Relaxed structures from a DFT study of P substituting for Si at the Σ9 (221)[1-10] symmetric tilt grain boundary in fluorite CoSi2

They can include metastable forms and reference structures, such as a clean host or a free molecule. Learned potentials proposed many of the starting structures, and made any amorphous part.

A slab (Co84PSi167), relaxed in r2SCAN with the first 42 atoms held:
252
Lattice="11.276 0 0 0 11.276 0 0 0 37.57" pbc="T T F"
Si 0.838 6.887 16.794
Si 4.597 6.887 16.794
Si 8.356 6.887 16.794
Si 2.748 1.218 16.913
Si 6.507 1.218 16.913
Si 10.266 1.218 16.913
Co 0.875 2.453 17.428
Co 4.633 2.453 17.428
Co 8.392 2.453 17.428
Si 2.754 3.601 17.701
Si 6.513 3.601 17.701
Si 10.271 3.601 17.701
Si 0.875 9.292 17.97
Si 4.634 9.292 17.97
Si 8.392 9.292 17.97
Co 2.731 10.625 18.199
Co 6.49 10.625 18.199
Co 10.249 10.625 18.199
Si 0.838 0.519 18.541
Si 4.596 0.519 18.541
Si 8.355 0.519 18.541
Si 1.045 6.157 19.025
Si 4.804 6.157 19.025
Si 8.562 6.157 19.025
Co 2.91 4.987 19.367
Co 6.669 4.987 19.367
Co 10.427 4.987 19.367
Si 1.008 3.654 19.596
Si 4.766 3.654 19.596
Si 8.525 3.654 19.596
Si 2.888 9.239 19.865
Si 6.646 9.239 19.865
Si 10.405 9.239 19.865
Co 1.008 8.091 20.138
Co 4.767 8.091 20.138
Co 8.525 8.091 20.138
Si 2.893 6.856 20.653
Si 6.652 6.856 20.653
Si 10.41 6.856 20.653
Si 1.044 1.249 20.772
Si 4.803 1.249 20.772
Si 8.562 1.249 20.772
Si 2.748 5.023 6.49
Si 6.506 5.023 6.49
Si 10.265 5.023 6.49
Co 0.868 6.327 6.802
Co 4.626 6.327 6.802
Co 8.385 6.327 6.802
Si 2.747 7.514 7.315
Si 6.506 7.514 7.315
Si 10.265 7.514 7.315
Si 0.867 1.931 7.373
Si 4.626 1.931 7.373
Si 8.385 1.931 7.373
Co 2.746 3.149 7.7
Co 6.505 3.149 7.7
Co 10.263 3.149 7.7
Si 0.867 4.425 8.097
Si 4.625 4.425 8.097
Si 8.384 4.425 8.097
Si 2.746 10.044 8.156
Si 6.505 10.044 8.156
Si 10.263 10.044 8.156
Co 0.866 11.247 8.526
Co 4.625 11.247 8.526
Co 8.383 11.247 8.526
Si 2.746 1.25 8.993
Si 6.504 1.25 8.993
Si 10.263 1.25 8.993
Si 0.869 6.907 9.006
Si 4.627 6.907 9.006
Si 8.386 6.907 9.006
Co 2.748 8.147 9.486
Co 6.506 8.147 9.486
Co 10.265 8.147 9.486
Si 2.745 3.777 9.893
Si 6.504 3.777 9.893
Si 10.263 3.777 9.893
Si 0.867 9.398 9.897
Si 4.625 9.398 9.897
Si 8.384 9.398 9.897
Co 0.865 5.031 10.329
Co 4.624 5.031 10.329
Co 8.383 5.031 10.329
Si 0.864 0.619 10.74
Si 4.622 0.619 10.74
Si 8.381 0.619 10.74
Si 2.744 6.263 10.802
Si 6.502 6.263 10.802
Si 10.261 6.263 10.802
Co 2.742 1.88 11.197
Co 6.5 1.88 11.198
Co 10.259 1.88 11.198
Si 0.861 3.137 11.652
Si 4.62 3.137 11.652
Si 8.379 3.137 11.652
Si 2.74 8.769 11.697
Si 6.499 8.769 11.697
Si 10.258 8.769 11.697
Co 0.862 10.028 12.104
Co 4.62 10.028 12.105
Co 8.379 10.028 12.105
Si 2.741 0.001 12.517
Si 6.499 0.001 12.517
Si 10.258 0.001 12.517
Si 0.86 5.641 12.553
Si 4.619 5.641 12.553
Si 8.377 5.641 12.553
Co 2.739 6.886 13.025
Co 6.497 6.886 13.025
Co 10.256 6.886 13.025
Si 2.738 2.519 13.409
Si 6.497 2.519 13.41
Si 10.255 2.519 13.41
Si 0.857 8.155 13.439
Si 4.616 8.155 13.439
Si 8.375 8.155 13.439
Co 0.857 3.772 13.886
Co 4.615 3.772 13.886
Co 8.374 3.771 13.886
Si 0.859 10.637 14.316
Si 4.618 10.637 14.316
Si 8.376 10.637 14.316
Si 2.734 5.017 14.365
Si 6.493 5.017 14.365
Si 10.251 5.017 14.365
Co 2.738 0.627 14.717
Co 6.497 0.627 14.717
Co 10.255 0.627 14.717
Si 0.858 1.861 15.167
Si 4.617 1.861 15.167
Si 8.375 1.861 15.167
Si 2.727 7.503 15.214
Si 6.485 7.503 15.214
Si 10.244 7.503 15.214
Co 0.852 8.762 15.686
Co 4.61 8.762 15.686
Co 8.369 8.763 15.686
Si 2.732 10.016 16.049
Si 6.491 10.015 16.049
Si 10.25 10.016 16.049
Si 0.854 4.34 16.06
Si 4.613 4.34 16.06
Si 8.372 4.34 16.059
Co 2.722 5.629 16.668
Co 6.481 5.629 16.668
Co 10.239 5.629 16.667
Co 2.921 11.268 20.892
Co 6.68 11.267 20.899
Co 10.439 11.267 20.9
Si 2.91 4.377 21.517
Si 6.67 4.378 21.518
Si 10.425 4.378 21.518
Si 1.032 9.977 21.506
Si 4.79 9.978 21.506
Si 8.549 9.978 21.507
Co 1.032 3.125 21.879
Co 4.793 3.125 21.879
Co 8.55 3.123 21.882
Si 2.918 1.866 22.345
Si 6.677 1.864 22.355
Si 10.435 1.864 22.355
Si 1.026 7.499 22.4
Si 4.787 7.499 22.4
Si 8.544 7.5 22.4
Co 2.908 6.265 22.847
Co 6.667 6.265 22.85
Co 10.423 6.265 22.849
Si 1.029 5 23.249
Si 4.789 5 23.249
Si 2.914 10.654 23.198
Si 6.673 10.655 23.203
Si 10.431 10.655 23.203
Si 8.547 4.998 23.255
Co 1.036 9.409 23.68
Co 4.794 9.409 23.68
Co 8.553 9.41 23.68
Si 1.037 2.517 24.126
Si 4.798 2.517 24.126
Si 8.556 2.516 24.131
Si 2.915 8.155 24.159
Si 6.674 8.157 24.158
Si 10.432 8.157 24.158
Co 2.918 1.25 24.529
Co 6.675 1.247 24.546
Co 10.436 1.247 24.546
Si 1.041 0.001 25.016
Si 4.795 0.001 25.016
Si 8.556 0.002 25.017
Si 2.918 5.641 25.049
Si 6.679 5.642 25.052
Si 10.432 5.641 25.052
Co 1.036 4.392 25.459
Co 4.802 4.392 25.459
Co 8.557 4.387 25.468
Si 2.919 3.133 25.855
Si 6.678 3.128 25.878
Si 10.437 3.128 25.879
Si 1.041 8.775 25.913
Si 4.798 8.775 25.913
Si 8.557 8.776 25.913
Co 2.921 7.518 26.371
Co 6.68 7.521 26.372
Co 10.437 7.521 26.372
Si 2.922 0.626 26.746
Si 6.678 0.623 26.77
Si 10.443 0.623 26.77
Si 1.042 6.26 26.826
Si 4.8 6.259 26.826
Si 8.559 6.257 26.828
Co 1.052 10.664 27.242
Co 4.796 10.665 27.242
Co 8.562 10.666 27.24
Si 1.045 3.762 27.665
Si 4.803 3.762 27.665
Si 8.562 3.757 27.679
Si 2.924 9.4 27.684
Si 6.683 9.415 27.679
Si 10.442 9.414 27.678
Co 2.925 2.512 28.055
Co 6.68 2.506 28.095
Co 10.447 2.506 28.095
Si 1.056 1.268 28.559
Si 4.796 1.269 28.559
Si 8.564 1.27 28.56
Si 2.924 6.902 28.582
Si 6.682 6.893 28.578
Si 10.442 6.893 28.577
Co 1.047 5.609 29.038
Co 4.801 5.609 29.038
Co 8.562 5.616 29.043
Si 2.925 4.403 29.41
Si 6.683 4.41 29.41
Si 10.443 4.41 29.41
Si 1.048 10.059 29.451
Si 4.802 10.06 29.451
Si 8.563 10.064 29.472
Co 2.925 8.803 29.903
Co 6.675 8.795 29.881
Co 10.451 8.795 29.88
Si 2.926 1.933 30.227
Si 1.044 7.559 30.19
Si 4.808 7.558 30.191
Si 8.564 7.572 30.201
Si 6.647 1.84 30.264
Si 10.482 1.839 30.265
Co 1.114 0.652 30.757
Co 4.738 0.652 30.758
Co 8.564 0.692 30.751
P 2.926 10.626 31.083
Si 6.68 10.686 31.076
Si 10.449 10.686 31.075

A slab (Co84PSi167), relaxed in r2SCAN with the first 42 atoms held:
252
Lattice="11.276 0 0 0 11.276 0 0 0 37.57" pbc="T T F"
Si 0.838 6.887 16.794
Si 4.597 6.887 16.794
Si 8.356 6.887 16.794
Si 2.748 1.218 16.913
Si 6.507 1.218 16.913
Si 10.266 1.218 16.913
Co 0.875 2.453 17.428
Co 4.633 2.453 17.428
Co 8.392 2.453 17.428
Si 2.754 3.601 17.701
Si 6.513 3.601 17.701
Si 10.271 3.601 17.701
Si 0.875 9.292 17.97
Si 4.634 9.292 17.97
Si 8.392 9.292 17.97
Co 2.731 10.625 18.199
Co 6.49 10.625 18.199
Co 10.249 10.625 18.199
Si 0.838 0.519 18.541
Si 4.596 0.519 18.541
Si 8.355 0.519 18.541
Si 1.045 6.157 19.025
Si 4.804 6.157 19.025
Si 8.562 6.157 19.025
Co 2.91 4.987 19.367
Co 6.669 4.987 19.367
Co 10.427 4.987 19.367
Si 1.008 3.654 19.596
Si 4.766 3.654 19.596
Si 8.525 3.654 19.596
Si 2.888 9.239 19.865
Si 6.646 9.239 19.865
Si 10.405 9.239 19.865
Co 1.008 8.091 20.138
Co 4.767 8.091 20.138
Co 8.525 8.091 20.138
Si 2.893 6.856 20.653
Si 6.652 6.856 20.653
Si 10.41 6.856 20.653
Si 1.044 1.249 20.772
Si 4.803 1.249 20.772
Si 8.562 1.249 20.772
Si 2.747 5.024 6.491
Si 6.506 5.024 6.491
Si 10.264 5.024 6.491
Co 0.867 6.328 6.803
Co 4.626 6.328 6.803
Co 8.384 6.328 6.803
Si 2.747 7.515 7.316
Si 6.506 7.515 7.316
Si 10.264 7.515 7.316
Si 0.867 1.932 7.374
Si 4.626 1.932 7.374
Si 8.384 1.932 7.374
Co 2.746 3.15 7.702
Co 6.504 3.15 7.702
Co 10.263 3.15 7.702
Si 0.866 4.425 8.098
Si 4.625 4.425 8.098
Si 8.384 4.425 8.098
Si 2.746 10.045 8.156
Si 6.504 10.045 8.156
Si 10.263 10.045 8.156
Co 0.866 11.248 8.527
Co 4.624 11.248 8.527
Co 8.383 11.248 8.527
Si 2.745 1.25 8.993
Si 6.504 1.25 8.993
Si 10.263 1.25 8.993
Si 0.868 6.908 9.007
Si 4.627 6.908 9.007
Si 8.386 6.908 9.007
Co 2.747 8.147 9.487
Co 6.506 8.147 9.487
Co 10.265 8.148 9.487
Si 2.745 3.777 9.894
Si 6.504 3.777 9.894
Si 10.262 3.777 9.894
Si 0.867 9.398 9.897
Si 4.625 9.398 9.897
Si 8.384 9.398 9.897
Co 0.865 5.031 10.329
Co 4.624 5.031 10.329
Co 8.382 5.031 10.329
Si 0.863 0.62 10.741
Si 4.622 0.62 10.741
Si 8.38 0.62 10.741
Si 2.743 6.264 10.802
Si 6.502 6.264 10.802
Si 10.261 6.264 10.802
Co 2.741 1.88 11.198
Co 6.5 1.88 11.198
Co 10.259 1.88 11.198
Si 0.861 3.137 11.652
Si 4.62 3.137 11.652
Si 8.378 3.137 11.652
Si 2.74 8.77 11.697
Si 6.499 8.77 11.698
Si 10.258 8.77 11.697
Co 0.861 10.028 12.105
Co 4.62 10.028 12.105
Co 8.379 10.028 12.105
Si 2.74 0.001 12.517
Si 6.499 0.001 12.517
Si 10.258 0.001 12.517
Si 0.86 5.641 12.553
Si 4.619 5.641 12.553
Si 8.377 5.641 12.553
Co 2.738 6.886 13.026
Co 6.497 6.886 13.026
Co 10.255 6.886 13.025
Si 2.738 2.519 13.41
Si 6.496 2.519 13.41
Si 10.255 2.519 13.41
Si 0.857 8.155 13.439
Si 4.616 8.155 13.439
Si 8.374 8.155 13.439
Co 0.856 3.772 13.886
Co 4.615 3.772 13.886
Co 8.374 3.772 13.886
Si 0.859 10.637 14.316
Si 4.617 10.637 14.316
Si 8.376 10.637 14.316
Si 2.734 5.017 14.365
Si 6.492 5.017 14.365
Si 10.251 5.017 14.365
Co 2.738 0.627 14.717
Co 6.496 0.627 14.717
Co 10.255 0.627 14.717
Si 0.858 1.861 15.167
Si 4.616 1.861 15.167
Si 8.375 1.861 15.167
Si 2.726 7.503 15.214
Si 6.485 7.503 15.214
Si 10.244 7.503 15.214
Co 0.851 8.762 15.686
Co 4.61 8.762 15.686
Co 8.369 8.763 15.686
Si 2.732 10.016 16.049
Si 6.491 10.016 16.049
Si 10.25 10.016 16.049
Si 0.854 4.34 16.06
Si 4.613 4.34 16.06
Si 8.372 4.34 16.06
Co 2.722 5.629 16.668
Co 6.481 5.629 16.668
Co 10.239 5.629 16.668
Co 2.921 11.267 20.896
Co 6.68 11.267 20.899
Co 10.438 11.266 20.899
Si 2.91 4.377 21.518
Si 6.669 4.379 21.517
Si 10.426 4.379 21.517
Si 1.031 9.977 21.506
Si 4.79 9.977 21.506
Si 8.549 9.976 21.508
Co 1.032 3.126 21.879
Co 4.792 3.126 21.879
Co 8.55 3.126 21.88
Si 2.918 1.866 22.347
Si 6.677 1.866 22.35
Si 10.435 1.865 22.35
Si 1.026 7.498 22.399
Si 4.787 7.498 22.399
Si 8.544 7.5 22.4
Co 2.907 6.264 22.848
Co 6.667 6.265 22.85
Co 10.424 6.265 22.85
Si 2.914 10.653 23.199
Si 6.673 10.653 23.201
Si 10.43 10.653 23.201
Si 1.029 5 23.251
Si 4.789 5 23.25
Si 8.547 5 23.251
Co 1.035 9.407 23.681
Co 4.794 9.407 23.68
Co 8.553 9.407 23.683
Si 1.039 2.519 24.127
Si 4.795 2.519 24.127
Si 8.555 2.52 24.127
Si 2.914 8.155 24.155
Si 6.673 8.155 24.162
Si 10.432 8.155 24.162
Co 2.917 1.248 24.532
Co 6.676 1.249 24.536
Co 10.435 1.249 24.537
Si 1.038 0.004 25.005
Si 4.797 0.004 25.005
Si 8.556 0.004 25.01
Si 2.917 5.636 25.05
Si 6.675 5.644 25.052
Si 10.435 5.644 25.052
Co 1.039 4.394 25.463
Co 4.798 4.394 25.463
Co 8.556 4.395 25.466
Si 2.919 3.13 25.872
Si 6.676 3.136 25.859
Si 10.437 3.135 25.86
Si 1.041 8.771 25.913
Si 4.797 8.77 25.913
Si 8.557 8.773 25.918
Co 2.92 7.508 26.366
Co 6.677 7.518 26.379
Co 10.439 7.518 26.379
Si 2.922 0.623 26.75
Si 6.681 0.627 26.76
Si 10.44 0.627 26.76
Si 1.041 6.256 26.836
Si 4.8 6.256 26.836
Si 8.559 6.263 26.834
Co 1.046 10.665 27.228
Co 4.801 10.665 27.228
Co 8.562 10.67 27.235
Si 1.052 3.768 27.674
Si 4.796 3.769 27.674
Si 8.562 3.777 27.68
Si 2.924 9.408 27.66
Si 6.684 9.42 27.674
Si 10.441 9.42 27.674
Co 2.925 2.49 28.068
Co 6.686 2.519 28.06
Co 10.441 2.519 28.061
Si 1.042 1.277 28.513
Si 4.81 1.277 28.513
Si 8.564 1.282 28.545
Si 2.923 6.891 28.578
Si 6.676 6.901 28.592
Si 10.447 6.901 28.591
Co 1.051 5.607 29.055
Co 4.795 5.607 29.055
Co 8.561 5.63 29.051
Si 6.684 4.4 29.425
Si 10.44 4.4 29.426
Si 2.924 4.364 29.466
Si 1.054 10.094 29.464
Si 4.795 10.094 29.464
Si 8.562 10.087 29.474
Co 2.925 8.799 29.86
Co 6.675 8.824 29.875
Co 10.451 8.824 29.874
Si 6.687 1.912 30.248
Si 10.441 1.911 30.249
Si 1.048 7.583 30.188
Si 4.803 7.584 30.188
Si 8.564 7.598 30.193
P 2.926 2.012 30.261
Co 8.563 0.719 30.742
Co 1.109 0.768 30.709
Co 4.742 0.768 30.709
Si 2.926 10.657 31.067
Si 6.645 10.743 31.053
Si 10.483 10.742 31.053

A slab (Co84PSi167), relaxed in r2SCAN with the first 42 atoms held:
252
Lattice="11.276 0 0 0 11.276 0 0 0 37.57" pbc="T T F"
Si 0.838 6.887 16.794
Si 4.597 6.887 16.794
Si 8.356 6.887 16.794
Si 2.748 1.218 16.913
Si 6.507 1.218 16.913
Si 10.266 1.218 16.913
Co 0.875 2.453 17.428
Co 4.633 2.453 17.428
Co 8.392 2.453 17.428
Si 2.754 3.601 17.701
Si 6.513 3.601 17.701
Si 10.271 3.601 17.701
Si 0.875 9.292 17.97
Si 4.634 9.292 17.97
Si 8.392 9.292 17.97
Co 2.731 10.625 18.199
Co 6.49 10.625 18.199
Co 10.249 10.625 18.199
Si 0.838 0.519 18.541
Si 4.596 0.519 18.541
Si 8.355 0.519 18.541
Si 1.045 6.157 19.025
Si 4.804 6.157 19.025
Si 8.562 6.157 19.025
Co 2.91 4.987 19.367
Co 6.669 4.987 19.367
Co 10.427 4.987 19.367
Si 1.008 3.654 19.596
Si 4.766 3.654 19.596
Si 8.525 3.654 19.596
Si 2.888 9.239 19.865
Si 6.646 9.239 19.865
Si 10.405 9.239 19.865
Co 1.008 8.091 20.138
Co 4.767 8.091 20.138
Co 8.525 8.091 20.138
Si 2.893 6.856 20.653
Si 6.652 6.856 20.653
Si 10.41 6.856 20.653
Si 1.044 1.249 20.772
Si 4.803 1.249 20.772
Si 8.562 1.249 20.772
Si 2.747 5.023 6.49
Si 6.506 5.023 6.49
Si 10.264 5.023 6.491
Co 0.867 6.326 6.803
Co 4.625 6.326 6.803
Co 8.384 6.326 6.803
Si 2.747 7.514 7.316
Si 6.505 7.514 7.316
Si 10.264 7.514 7.316
Si 0.867 1.93 7.373
Si 4.625 1.93 7.373
Si 8.384 1.93 7.373
Co 2.745 3.148 7.701
Co 6.504 3.148 7.701
Co 10.262 3.148 7.701
Si 0.866 4.424 8.098
Si 4.625 4.424 8.098
Si 8.383 4.424 8.098
Si 2.745 10.044 8.155
Si 6.504 10.044 8.155
Si 10.262 10.043 8.155
Co 0.865 11.247 8.526
Co 4.624 11.247 8.526
Co 8.383 11.247 8.526
Si 2.745 1.249 8.993
Si 6.504 1.249 8.993
Si 10.262 1.249 8.993
Si 0.868 6.907 9.007
Si 4.627 6.907 9.007
Si 8.385 6.907 9.007
Co 2.747 8.146 9.487
Co 6.506 8.146 9.487
Co 10.264 8.146 9.488
Si 2.745 3.776 9.894
Si 6.503 3.776 9.894
Si 10.262 3.776 9.894
Si 0.866 9.397 9.897
Si 4.625 9.397 9.897
Si 8.383 9.397 9.897
Co 0.865 5.03 10.329
Co 4.623 5.03 10.329
Co 8.382 5.03 10.329
Si 0.863 0.619 10.741
Si 4.622 0.619 10.741
Si 8.38 0.619 10.741
Si 2.743 6.263 10.803
Si 6.502 6.263 10.803
Si 10.26 6.263 10.803
Co 2.741 1.879 11.198
Co 6.5 1.879 11.198
Co 10.258 1.879 11.198
Si 0.861 3.136 11.652
Si 4.619 3.136 11.652
Si 8.378 3.136 11.652
Si 2.74 8.769 11.698
Si 6.499 8.769 11.698
Si 10.257 8.769 11.698
Co 0.861 10.028 12.105
Co 4.62 10.028 12.105
Co 8.378 10.028 12.105
Si 2.74 0.001 12.517
Si 6.499 0.001 12.517
Si 10.258 0.001 12.517
Si 0.86 5.641 12.553
Si 4.618 5.64 12.553
Si 8.377 5.641 12.553
Co 2.738 6.886 13.026
Co 6.497 6.886 13.026
Co 10.255 6.886 13.026
Si 2.737 2.519 13.41
Si 6.496 2.519 13.41
Si 10.255 2.519 13.41
Si 0.857 8.154 13.439
Si 4.615 8.154 13.439
Si 8.374 8.154 13.439
Co 0.856 3.771 13.886
Co 4.615 3.771 13.886
Co 8.373 3.771 13.886
Si 0.859 10.637 14.316
Si 4.617 10.637 14.316
Si 8.376 10.637 14.316
Si 2.734 5.016 14.365
Si 6.492 5.017 14.365
Si 10.251 5.016 14.365
Co 2.738 0.627 14.717
Co 6.496 0.627 14.717
Co 10.255 0.627 14.717
Si 0.858 1.861 15.167
Si 4.616 1.86 15.167
Si 8.375 1.86 15.167
Si 2.726 7.503 15.214
Si 6.485 7.503 15.214
Si 10.244 7.503 15.214
Co 0.851 8.762 15.686
Co 4.61 8.763 15.686
Co 8.369 8.762 15.686
Si 2.732 10.016 16.049
Si 6.491 10.015 16.049
Si 10.25 10.016 16.049
Si 0.854 4.34 16.06
Si 4.613 4.34 16.06
Si 8.371 4.34 16.06
Co 2.722 5.629 16.667
Co 6.481 5.629 16.667
Co 10.239 5.629 16.667
Co 2.922 11.27 20.893
Co 6.68 11.267 20.898
Co 10.438 11.269 20.894
Si 2.91 4.377 21.518
Si 6.668 4.377 21.517
Si 10.427 4.377 21.518
Si 1.031 9.98 21.502
Si 4.789 9.978 21.506
Si 8.549 9.978 21.506
Co 1.033 3.125 21.881
Co 4.792 3.124 21.88
Co 8.55 3.124 21.88
Si 2.918 1.865 22.352
Si 6.677 1.864 22.353
Si 10.435 1.865 22.353
Si 1.027 7.5 22.399
Si 4.785 7.499 22.4
Si 8.545 7.499 22.4
Co 2.907 6.265 22.849
Co 6.666 6.264 22.847
Co 10.425 6.265 22.849
Si 2.913 10.656 23.199
Si 6.673 10.654 23.202
Si 10.432 10.656 23.199
Si 1.03 4.999 23.255
Si 4.788 4.999 23.251
Si 8.547 4.999 23.251
Co 1.035 9.413 23.671
Co 4.793 9.41 23.679
Co 8.554 9.41 23.679
Si 1.038 2.519 24.13
Si 4.796 2.516 24.128
Si 8.556 2.516 24.129
Si 2.912 8.158 24.159
Si 6.673 8.157 24.154
Si 10.435 8.158 24.159
Co 2.917 1.249 24.542
Co 6.676 1.246 24.542
Co 10.435 1.249 24.542
Si 1.038 -0.001 25.018
Si 4.796 0.001 25.016
Si 8.556 0.001 25.016
Si 2.917 5.641 25.049
Si 6.676 5.638 25.044
Si 10.435 5.641 25.049
Co 1.039 4.392 25.469
Co 4.798 4.39 25.463
Co 8.556 4.39 25.463
Si 2.918 3.13 25.873
Si 6.678 3.128 25.868
Si 10.437 3.13 25.874
Si 1.039 8.782 25.897
Si 4.797 8.773 25.911
Si 8.558 8.773 25.911
Co 2.916 7.52 26.371
Co 6.678 7.516 26.364
Co 10.441 7.52 26.371
Si 2.919 0.626 26.764
Si 6.68 0.62 26.767
Si 10.44 0.626 26.764
Si 1.041 6.257 26.829
Si 4.8 6.258 26.824
Si 8.558 6.258 26.823
Co 1.043 10.664 27.241
Co 4.797 10.662 27.239
Co 8.565 10.662 27.239
Si 1.044 3.779 27.683
Si 4.8 3.759 27.67
Si 8.562 3.759 27.67
Si 2.923 9.411 27.685
Si 6.682 9.412 27.672
Si 10.441 9.41 27.685
Co 2.92 2.512 28.088
Co 6.683 2.511 28.081
Co 10.445 2.513 28.09
Si 1.046 1.268 28.561
Si 4.804 1.265 28.555
Si 8.563 1.264 28.556
Si 2.93 6.888 28.552
Si 6.681 6.887 28.569
Si 10.432 6.887 28.552
Co 4.796 5.613 29.042
Co 8.566 5.614 29.042
Co 1.043 5.651 29.067
Si 2.919 4.407 29.397
Si 6.682 4.41 29.404
Si 10.445 4.409 29.396
Si 4.785 10.039 29.464
Si 8.579 10.039 29.465
Si 1.044 10.075 29.453
Co 2.879 8.752 29.882
Co 6.682 8.78 29.863
Co 10.487 8.751 29.882
Si 2.924 1.857 30.25
Si 6.683 1.86 30.246
Si 10.443 1.855 30.25
P 1.046 7.557 30.21
Si 4.804 7.572 30.197
Si 8.562 7.572 30.197
Co 1.045 0.671 30.768
Co 4.802 0.671 30.755
Co 8.564 0.671 30.756
Si 2.927 10.65 31.075
Si 6.684 10.65 31.062
Si 10.44 10.649 31.075
